AuAlF5 (P4/n)

AuAlF5 was built from AuBF5 (P4/n; itself a constructed crystal) by replacing B by Al.

The geometry is from r2SCAN+D3(BJ) (our DFT code, 500 eV cutoff) under symmetry constraints. Values from the hybrid HSE06+D3(BJ) (our DFT code) and rVV10 (our DFT code) follow a separate relaxation.

Computing times, on virtual CPUs of a shared Intel Xeon server
Method | k-points | One run
r2SCAN+D3(BJ) (our DFT code) | 4×4×6 | 59 s on 1 CPU
r2SCAN+D3(BJ) (VASP) | 4×4×6 | not given
rVV10 (our DFT code) | 4×4×6 | 44 s on 1 CPU
r2SCAN-L (VASP) | 4×4×6 | not given
r2SCAN+D3(BJ)-ATM+SOC (our DFT code) | 4×4×6 | 2.7 min on 2 CPUs
HSE06+D3(BJ) (our DFT code) | 4×4×6 | 1.9 min on 4 CPUs
One run is the wall time to compute the 14-atom cell from scratch, at fixed geometry with those k-points, plus any analysis of its bands, orbitals and charges, which differs between methods.

A machine-learned potential finds that this structure, once disturbed, distorts and gains at least 8 meV per atom. HSE06+D3(BJ) (our DFT code): In tests on layered crystals, this functional made a layer's own lattice about 1% too small, and put the layers about 3% too close. HSE06+D3(BJ) tends to make a metal's bands too wide and its moments too large, so a GGA is often nearer to measurement. The density of states is a broadened average over interpolated bands, and can be 20% or more from the value at the Fermi level itself. A review of the runs doubts the band gap and density of states, as a missing or small moment may come from starting with too little spin, or none. A review of the runs doubts the density of states from r2SCAN+D3(BJ) (our DFT code), rVV10 (our DFT code), r2SCAN-L (VASP) and r2SCAN+D3(BJ)-ATM+SOC (our DFT code), as the average over energy may be far from the value at the Fermi level itself, and can even change the other way.

The crystal is tetragonal (P4/n). Its primitive cell in extended XYZ format, in Å:
14
Lattice="6.9532 0 0 0 6.9532 0 0 0 4.0847" pbc="T T T"
Al 3.477 3.477 0
Al 0 0 0
F 3.477 0 3.157
F 0 3.477 0.928
F 2.275 2.782 3.126
F 1.202 0.695 0.959
F 0.695 5.751 3.126
F 2.782 4.678 0.959
F 4.678 4.172 3.126
F 5.751 6.258 0.959
F 6.258 1.202 3.126
F 4.172 2.275 0.959
Au 3.477 0 1.119
Au 0 3.477 2.966

Formation energy (eV/atom): r2SCAN+D3(BJ) gives −2.416, HSE06+D3(BJ) gives −2.237, rVV10 gives −2.349
Volume per atom (Å³): r2SCAN+D3(BJ) gives 14.11, HSE06+D3(BJ) gives 14.79, rVV10 gives 14.65
Density of states within 0.4 eV of E_F (states/eV per atom): r2SCAN+D3(BJ) gives 0.13, HSE06+D3(BJ) gives 0.09, rVV10 gives 0.24
Highest phonon at Γ (cm⁻¹): rVV10 gives 728

It has no band gap in r2SCAN+D3(BJ), and the states at the Fermi level are mainly Au d and F p. It has none in HSE06+D3(BJ) either.

At 0 K, rVV10 finds almost no stiffness against one strain.